Relaxed surfaces of In4Lu15NbN20 (R3m)

Miller indices refer to the conventional cell with roughly a = 6.7 Å, c = 40.4 Å. A slab's termination, or an adsorbate's site, needn't be the most stable one. Unless it was free, the lattice is the bulk crystal's, which may come from another functional.

A (01-15) slab (12 In, 45 Lu, 60 N and 3 Nb atoms), relaxed in r2SCAN with the first 40 atoms held:
120
Lattice="6.6642 0 0 3.3321 16.5524 0 0 0 27.0772" pbc="T T F"
N 1.657 1.528 12.341
N 5.007 1.528 12.341
Lu 3.332 3.204 12.35
N 1.666 4.85 12.343
N 4.998 4.85 12.343
In 3.332 6.492 12.335
In 6.664 6.496 12.337
N 1.677 8.167 12.34
N 4.987 8.167 12.34
Lu 3.332 9.782 12.319
Lu 6.664 9.789 12.317
N 5.061 11.506 12.324
N 8.268 11.506 12.324
Lu 3.332 13.104 12.329
Nb 6.664 13.122 12.34
N 5.064 14.695 12.328
N 8.264 14.695 12.328
Lu 3.332 16.415 12.328
Lu 6.664 16.413 12.332
Lu 6.664 3.206 12.352
N 6.664 13.084 14.584
Lu 1.666 1.53 14.7
Lu 4.999 1.53 14.7
N 3.332 3.172 14.691
N 6.664 3.174 14.692
In 1.667 4.816 14.682
In 4.997 4.816 14.682
N 3.332 6.469 14.681
N 6.664 6.479 14.704
Lu 1.671 8.107 14.672
Lu 4.993 8.107 14.672
N 6.664 9.763 14.669
Lu 4.997 11.428 14.675
Lu 8.332 11.428 14.675
N 3.332 13.083 14.676
Lu 5.003 14.741 14.675
Lu 8.326 14.741 14.675
N 3.332 16.412 14.677
N 6.664 16.417 14.693
N 3.332 9.766 14.76
N 1.665 8.228 7.621
N 4.999 8.228 7.621
N 5.008 11.523 7.627
N 8.321 11.523 7.627
N 1.574 1.454 7.699
N 5.09 1.454 7.699
Lu 3.332 3.246 7.677
Lu 6.664 3.168 7.681
N 1.679 4.875 7.683
N 4.985 4.875 7.683
Lu 3.332 6.587 7.671
Lu 6.664 6.563 7.664
In 6.664 9.845 7.658
In 3.332 9.865 7.663
Lu 3.332 13.146 7.659
Lu 6.664 13.09 7.672
N 4.881 14.906 7.678
N 8.448 14.906 7.678
Lu 6.664 16.45 7.688
Nb 3.332 16.404 7.907
N 3.332 3.214 9.938
N 3.332 6.533 9.936
N 6.664 6.528 9.931
N 3.332 13.101 9.931
N 6.664 13.11 9.939
N 3.332 16.436 9.893
N 6.664 16.436 9.949
Lu 1.682 1.55 10.008
Lu 4.982 1.55 10.008
N 6.664 3.221 9.96
Lu 1.661 4.897 9.991
Lu 5.003 4.897 9.991
In 1.667 8.193 9.964
In 4.997 8.193 9.964
N 3.332 9.824 10.007
N 6.664 9.816 9.992
Lu 5.007 11.454 9.988
Lu 8.321 11.454 9.988
Lu 5.029 14.736 10.022
Lu 8.3 14.736 10.022
N 1.665 1.493 17.014
N 4.999 1.493 17.014
Lu 3.332 6.432 17.014
Lu 6.664 6.409 17.013
N 1.712 8.134 17.04
N 4.952 8.134 17.04
Lu 6.664 9.75 17.012
Nb 3.332 9.802 17.035
N 4.933 11.352 17.05
N 8.396 11.352 17.05
Lu 3.332 13.075 17.02
Lu 6.664 13.076 16.989
Lu 3.332 16.414 17.041
Lu 6.664 16.419 17.048
In 3.332 3.12 17.05
In 6.664 3.116 17.051
N 1.663 4.793 17.07
N 5.001 4.793 17.07
N 5.003 14.743 17.08
N 8.326 14.743 17.08
N 3.332 9.732 19.121
Lu 1.668 4.725 19.332
Lu 4.996 4.725 19.332
N 3.332 6.416 19.318
N 6.664 6.417 19.295
Lu 1.658 8.074 19.302
Lu 5.006 8.074 19.302
N 6.664 9.732 19.325
Lu 5.009 11.423 19.308
Lu 8.32 11.423 19.308
N 3.332 13.047 19.347
N 6.664 13.044 19.306
In 1.665 1.451 19.356
In 5 1.451 19.356
N 3.332 3.086 19.382
N 6.664 3.087 19.39
Lu 4.999 14.737 19.358
Lu 8.33 14.737 19.358
N 3.332 16.368 19.378
N 6.664 16.366 19.384

A (01-15) slab (12 In, 45 Lu, 60 N and 3 Nb atoms), relaxed in r2SCAN with the first 40 atoms held:
120
Lattice="6.6642 0 0 3.3321 16.5524 0 0 0 27.0986" pbc="T T F"
N 6.664 13.084 12.317
Lu 1.666 1.53 12.433
Lu 4.999 1.53 12.433
N 3.332 3.172 12.425
N 6.664 3.174 12.426
In 1.667 4.816 12.415
In 4.997 4.816 12.415
N 3.332 6.469 12.414
N 6.664 6.479 12.437
Lu 1.671 8.107 12.405
Lu 4.993 8.107 12.405
N 6.664 9.763 12.402
Lu 4.997 11.428 12.409
Lu 8.332 11.428 12.409
N 3.332 13.083 12.409
Lu 5.003 14.741 12.408
Lu 8.326 14.741 12.408
N 3.332 16.412 12.41
N 6.664 16.417 12.426
N 3.332 9.766 12.494
Lu 3.332 6.435 14.747
Lu 6.664 6.428 14.749
N 1.666 1.496 14.773
N 4.998 1.496 14.773
In 3.332 3.142 14.767
In 6.664 3.138 14.765
N 1.655 4.813 14.77
N 5.009 4.813 14.77
N 1.729 8.152 14.754
N 4.936 8.152 14.754
Lu 6.664 9.75 14.759
Nb 3.332 9.768 14.77
N 4.932 11.341 14.758
N 8.396 11.341 14.758
Lu 3.332 13.059 14.763
Lu 6.664 13.062 14.758
N 5.007 14.726 14.771
N 8.322 14.726 14.771
Lu 3.332 16.403 14.78
Lu 6.664 16.405 14.782
N 3.332 6.562 7.71
N 6.664 6.558 7.722
N 6.664 9.823 7.716
Lu 1.667 1.547 7.761
Lu 4.997 1.547 7.761
N 3.332 3.233 7.782
N 6.664 3.234 7.777
Lu 1.665 4.904 7.759
Lu 4.999 4.904 7.759
In 1.667 8.174 7.756
In 4.997 8.174 7.756
N 3.332 9.827 7.77
Lu 4.993 11.432 7.766
Lu 8.336 11.432 7.766
N 3.332 13.103 7.755
Lu 4.995 14.764 7.78
Lu 8.334 14.764 7.78
N 3.332 16.427 7.788
N 6.664 16.427 7.769
N 6.664 13.107 7.936
N 1.665 4.861 10.029
N 4.999 4.861 10.029
N 5.059 11.483 10.027
N 8.269 11.483 10.027
N 5.047 14.706 10.04
N 8.281 14.706 10.04
N 1.663 1.544 10.051
N 5.002 1.544 10.051
Lu 3.332 3.215 10.073
Lu 6.664 3.217 10.074
In 3.332 6.511 10.051
In 6.664 6.512 10.054
N 1.673 8.156 10.091
N 4.991 8.156 10.091
Lu 3.332 9.774 10.093
Lu 6.664 9.767 10.064
Lu 3.332 13.095 10.077
Nb 6.664 13.082 10.076
Lu 3.332 16.414 10.071
Lu 6.664 16.4 10.07
In 1.657 1.43 17.137
In 5.007 1.43 17.137
Lu 1.685 4.719 17.08
Lu 4.979 4.719 17.08
N 3.332 6.396 17.13
Lu 1.698 8.121 17.059
Lu 4.966 8.121 17.059
N 3.332 9.73 17.134
N 6.664 9.733 17.144
Lu 4.988 11.392 17.092
Lu 8.34 11.392 17.092
Lu 5.001 14.729 17.134
Lu 8.328 14.729 17.134
N 3.332 16.369 17.108
N 6.664 16.377 17.111
N 3.332 3.12 17.184
N 6.664 3.109 17.16
N 6.664 6.404 17.196
N 3.332 13.076 17.177
N 6.664 13.072 17.169
Nb 6.664 6.471 19.179
Lu 3.332 3.011 19.423
Lu 6.664 3.117 19.426
N 1.582 4.823 19.384
N 5.082 4.823 19.384
Lu 3.332 6.381 19.395
N 5.13 7.912 19.401
N 8.199 7.912 19.401
Lu 6.664 9.714 19.407
Lu 3.332 9.766 19.392
N 4.984 11.345 19.449
N 8.345 11.345 19.449
Lu 6.664 13.041 19.45
In 3.332 16.337 19.448
In 6.664 16.315 19.448
N 1.67 1.442 19.48
N 4.994 1.442 19.48
Lu 3.332 13.059 19.459
N 4.999 14.695 19.477
N 8.329 14.695 19.477

A (01-18) slab (12 In, 45 Lu, 60 N and 3 Nb atoms), relaxed in r2SCAN with the first 44 atoms held:
120
Lattice="6.6642 0 0 0 20.4529 0 0 0 26.6434" pbc="T T F"
N 1.6 7.986 11.398
N 5.064 7.986 11.398
In 1.667 18.283 11.421
In 4.997 18.283 11.421
Lu 0 9.657 11.797
Lu 3.332 9.661 11.793
N 0 19.897 11.824
N 3.332 19.893 11.8
Lu 1.671 1.036 12.167
Lu 4.993 1.036 12.167
N 1.675 11.278 12.188
N 4.989 11.278 12.188
N 0 2.648 12.544
N 3.332 2.63 12.634
Lu 0 12.907 12.582
Lu 3.332 12.909 12.584
Lu 1.667 4.267 12.933
Lu 4.997 4.267 12.933
N 1.666 14.51 12.953
N 4.998 14.51 12.953
N 0 5.901 13.224
N 3.332 5.878 13.313
In 0 16.111 13.323
In 3.332 16.115 13.325
Lu 1.662 7.492 13.693
Lu 5.003 7.492 13.693
N 1.655 17.74 13.712
N 5.009 17.74 13.712
N 0 9.119 14.096
N 3.332 9.118 14.079
Lu 0 19.316 14.062
Lu 3.332 19.323 14.062
N 1.729 0.54 14.463
N 4.936 0.54 14.463
Lu 1.666 10.738 14.484
Lu 4.998 10.738 14.484
Lu 0 2.094 14.835
Nb 3.332 2.11 14.85
N 0 12.339 14.854
N 3.332 12.34 14.855
N 1.732 3.643 15.2
N 4.932 3.643 15.2
In 1.665 13.941 15.222
In 4.999 13.941 15.222
In 1.626 2.471 7.224
Lu 0 14.272 8.047
Lu 3.332 14.27 8.046
N 0.079 4.015 8.061
N 3.26 4.007 8.153
Lu 4.996 5.28 8.316
Lu 1.678 5.422 8.378
N 1.666 15.672 8.396
N 4.998 15.669 8.396
N 3.339 7.095 8.82
Lu 0.001 17.395 8.832
Lu 3.33 17.392 8.833
N 6.661 7 9.054
N 4.999 18.875 9.137
Lu 4.99 8.546 9.189
Lu 1.687 8.572 9.199
N 1.664 18.882 9.153
In 3.34 0.007 9.541
In 6.655 0.02 9.549
N 0.002 10.213 9.585
N 3.331 10.198 9.611
N 4.992 1.527 9.934
N 1.676 1.567 9.899
Lu 1.665 11.728 9.862
Lu 5 11.72 9.861
Lu 3.35 3.085 10.065
Lu 6.658 3.133 10.065
N 0.001 13.514 10.13
N 3.331 13.518 10.127
N 5.11 4.912 10.637
N 1.542 4.952 10.674
Lu 1.666 15.096 10.711
Lu 4.998 15.095 10.71
Nb 0.011 6.366 10.968
Lu 3.344 6.406 11.027
N 3.333 16.696 10.977
N 6.663 16.698 10.972
Lu 6.657 5.413 15.646
N -0.001 15.541 15.567
N 3.333 15.539 15.576
Lu 3.337 5.392 15.654
N 1.655 6.899 15.957
N 5.006 6.935 16.003
Lu 1.691 17.125 15.971
Lu 4.972 17.126 15.97
N 3.33 18.744 16.341
N 6.662 18.757 16.379
Lu 3.344 8.659 16.562
Lu 6.649 8.662 16.571
N 1.666 10.214 16.741
N 4.996 10.261 16.689
N 3.33 1.634 16.781
Lu 1.656 20.436 16.874
Lu 5.005 20.446 16.875
N 0 1.578 17.01
In 3.345 11.791 17.13
In 6.653 11.804 17.128
Lu 1.65 3.191 17.449
Lu 5.016 3.224 17.467
N 1.671 13.339 17.462
N 4.998 13.352 17.476
N 0 4.681 17.744
N 3.333 4.662 17.811
Lu 3.332 14.92 17.815
Lu 0.002 14.975 17.832
N 1.652 16.496 18.126
N 5.023 16.504 18.127
Lu 1.667 6.318 18.264
Lu 4.994 6.491 18.338
Nb 6.657 18.29 18.422
N 3.248 7.76 18.549
N 0.083 7.758 18.568
Lu 3.329 18.135 18.616
N 1.504 19.367 18.776
N 5.153 19.372 18.777
In 1.665 9.246 19.344
